Relaxed surfaces of Mg3Al2Se6 (R3)

Miller indices refer to the conventional cell with roughly a = 7.2 Å, c = 19.9 Å. A slab's termination, or an adsorbate's site, needn't be the most stable one. Unless it was free, the lattice is the bulk crystal's, which may come from another functional.

A (11-20) slab (6 Al, 9 Mg and 18 Se atoms), relaxed in r2SCAN+rVV10 with the first 11 atoms held:
33
Lattice="7.7285 0 0 1.19 10.433 0 0 0 22.7726" pbc="T T F"
Al 3.942 0.049 10.714
Se 5.989 1.331 10.714
Se 3.542 4.641 10.714
Al 7.266 6.976 10.714
Se 1.57 8.249 10.714
Se 5.555 8.335 11.726
Mg 5.468 3.607 11.845
Mg 3.435 6.851 11.794
Se 2.272 1.241 11.978
Se 7.661 4.974 11.994
Mg 1.206 10.408 12.058
Se 0.416 0.298 6.718
Se 4.309 2.79 6.953
Se 2.675 6.473 7.079
Al 2.311 1.572 7.624
Mg 6.376 1.654 8.046
Al 0.943 5.327 8.045
Mg 2.34 8.784 8.216
Mg 4.379 4.958 8.367
Se 6.664 6.49 8.423
Se 4.623 10.019 8.48
Se 0.799 3.143 8.736
Al 2.855 1.656 14.311
Se 4.866 3.064 14.303
Al 0.613 5.35 14.315
Se 2.755 6.601 14.292
Se 8.058 9.849 14.335
Mg 6.906 1.757 15.023
Mg 4.908 5.493 15.033
Mg 2.559 9.061 15.048
Se 1.222 3.192 15.255
Se 6.986 6.449 15.817
Se 4.476 10.375 15.781

A (11-23) slab (8 Al, 12 Mg and 24 Se atoms), relaxed in r2SCAN+rVV10 with the first 17 atoms held:
44
Lattice="7.7285 0 0 3.2693 11.8706 0 0 0 26.6282" pbc="T T F"
Se 2.272 7.898 11.224
Se 10.931 11.729 11.446
Se 8.824 4.107 11.46
Se 3.542 1.153 11.71
Se 4.839 5.053 11.827
Se 5.989 8.993 11.86
Mg 4.475 2.897 13.176
Mg 6.705 11.083 13.22
Mg 5.468 6.977 13.408
Al 7.266 0.127 13.807
Al 8.401 4.072 13.832
Se 6.731 2.412 14.348
Se 7.661 6.244 14.57
Se 8.824 10.492 14.583
Se 3.542 7.539 14.834
Se 2.719 3.508 14.984
Se 4.839 11.438 14.951
Se 2.315 1.769 7.746
Mg 8.707 4.128 8.281
Se 3.307 5.266 8.396
Se 7.3 6.267 8.374
Se 4.154 9.919 8.406
Al 4.097 3.073 8.505
Se 8.052 10.603 8.556
Al 5.89 11.395 8.611
Se 6.302 2.498 8.799
Mg 7.756 8.341 9.866
Mg 6.627 4.765 10.204
Mg 5.516 0.435 10.308
Al 3.937 9.551 10.737
Al 2.803 5.664 10.759
Mg 4.311 9.309 16.384
Mg 3.37 5.646 16.475
Mg 2.397 1.457 16.628
Al 7.244 6.583 16.952
Al 8.372 10.383 16.967
Se 6.618 8.841 17.413
Se 4.575 0.701 17.704
Se 5.558 5.103 17.749
Se 9.2 6.003 18.153
Se 10.311 9.769 18.19
Mg 7.724 3.991 18.339
Mg 6.943 0.376 18.422
Se 1.109 1.859 18.779

A (10-10) slab (10 Al, 15 Mg and 30 Se atoms), relaxed in r2SCAN+rVV10 with the first 11 atoms held:
55
Lattice="7.1087 0 0 0 19.6461 0 0 0 22.8356" pbc="T T F"
Mg 4.634 6.549 11.296
Se 4.818 15.682 11.264
Al 0 3.366 11.419
Se 0 5.781 11.419
Se 4.566 9.133 11.428
Se 0 12.015 11.419
Mg 4.898 13.098 11.389
Al 0 16.41 11.419
Se 0 18.808 11.419
Mg 4.685 0.001 11.571
Se 4.834 2.584 11.565
Se 0.123 5.076 6.811
Se 0.202 0.484 6.86
Se 4.414 15.795 7.199
Se 4.242 2.625 7.26
Se 0.148 12.341 7.313
Mg 4.857 0.264 7.393
Al 6.54 2.781 7.479
Se 4.997 9.088 7.519
Mg 5.274 6.43 7.568
Mg 5.022 13.49 7.703
Al 6.975 10.206 8.167
Se 1.425 8.711 8.939
Mg 1.292 5.414 9.05
Mg 1.144 0.105 9.192
Se 3.728 5.615 9.25
Se 3.553 12.161 9.338
Al 3.624 16.407 9.281
Se 1.04 2.719 9.444
Al 3.533 9.728 9.354
Se 3.571 18.835 9.351
Se 1.277 15.746 9.504
Mg 1.181 13.192 9.55
Se 1.092 9.183 12.912
Al 3.316 9.933 13.297
Se 1.261 2.607 13.362
Se 3.574 5.677 13.476
Mg 1.231 6.694 13.547
Se 3.535 12.347 13.475
Mg 1.01 12.919 13.535
Se 0.831 15.578 13.523
Al 3.618 3.212 13.564
Se 3.61 18.641 13.595
Mg 1.305 19.623 13.581
Al 6.886 9.442 14.946
Al 6.377 16.584 15.032
Mg 4.927 0.429 15.153
Mg 5.022 6.693 15.257
Se 4.44 9.192 15.257
Mg 5.163 13.052 15.374
Se 7.052 18.746 15.625
Se 4.514 2.814 15.65
Se 0.176 11.702 15.692
Se 0.276 7.221 15.893
Se 4.843 15.374 16.174

A (02-21) slab (16 Al, 24 Mg and 48 Se atoms), relaxed in r2SCAN+rVV10 with the first 32 atoms held:
88
Lattice="13.7254 0 0 3.6817 13.7324 0 0 0 26.4842" pbc="T T F"
Mg 6.295 0.874 11.223
Se 6.744 5.552 11.226
Mg 8.136 7.74 11.223
Se 8.585 12.418 11.226
Se 8.759 0.285 11.753
Se 10.6 7.151 11.753
Se 12.692 3.957 12.19
Se 14.533 10.823 12.19
Mg 14.303 5.814 12.329
Mg 16.144 12.68 12.329
Se 3.082 5.225 12.605
Se 4.923 12.091 12.605
Al 3.161 2.832 12.871
Al 5.002 9.699 12.871
Se 5.45 2.219 13.242
Se 7.29 9.085 13.242
Mg 6.854 4.351 13.523
Mg 8.695 11.218 13.523
Al 9.461 1.143 13.893
Se 9.283 3.547 13.916
Al 11.302 8.009 13.893
Se 11.123 10.413 13.916
Se 11.766 0.525 14.267
Mg 13.158 2.714 14.264
Se 13.607 7.392 14.267
Mg 14.999 9.58 14.264
Se 1.896 2.124 14.794
Se 3.737 8.991 14.794
Se 5.829 5.797 15.232
Se 7.67 12.663 15.232
Mg 5.599 0.787 15.37
Mg 7.44 7.654 15.37
Se 9.407 11.464 6.847
Se 11.378 6.769 7.969
Mg 10.016 9.266 7.954
Mg 10.609 13.28 7.972
Se 13.597 3.554 8.204
Se 13.158 13.248 8.215
Se 15.512 10.371 8.362
Se 5.776 12.687 8.635
Se 4.099 5.523 8.658
Al 11.557 4.553 8.778
Mg 7.803 11.146 8.836
Se 5.938 1.662 8.85
Mg 1.64 5.209 8.884
Se 7.805 8.636 8.918
Mg 3.374 12.234 8.882
Mg 6.173 4.065 9.224
Se 9.624 3.384 9.255
Al 13.663 11.279 9.505
Al 10.019 1.122 9.906
Se 11.656 10.123 9.865
Al 12.052 7.798 10.016
Se 12.325 0.403 10.209
Se 14.36 7.178 10.199
Mg 13.79 2.453 10.558
Mg 15.788 9.243 10.626
Se 2.501 1.803 10.846
Se 4.459 8.61 10.823
Al 4.465 6.21 10.92
Al 6.309 13.127 10.919
Se 8.117 0.238 15.635
Se 10.005 7.042 15.633
Al 11.812 11.586 15.896
Al 9.882 4.613 16.019
Se 12.211 3.932 16.307
Se 14.101 10.862 16.263
Mg 13.566 6.016 16.481
Se 2.416 5.536 16.615
Se 4.28 12.29 16.588
Mg 15.502 12.994 16.794
Al 2.736 3.092 16.871
Al 4.646 9.906 16.905
Mg 6.57 4.266 17.051
Se 4.916 2.374 17.341
Se 6.815 9.146 17.325
Mg 8.112 11.366 17.428
Se 10.733 10.961 17.879
Se 8.832 4.207 17.997
Al 2.053 7.311 18.134
Mg 12.819 9.615 18.1
Mg 12.455 2.223 18.209
Al 5.543 13.48 18.205
Se 1.299 2.074 18.515
Se 13.498 7.268 18.721
Se 3.148 9.22 18.658
Se 11.064 0.392 18.786
Se 7.214 12.653 19.415
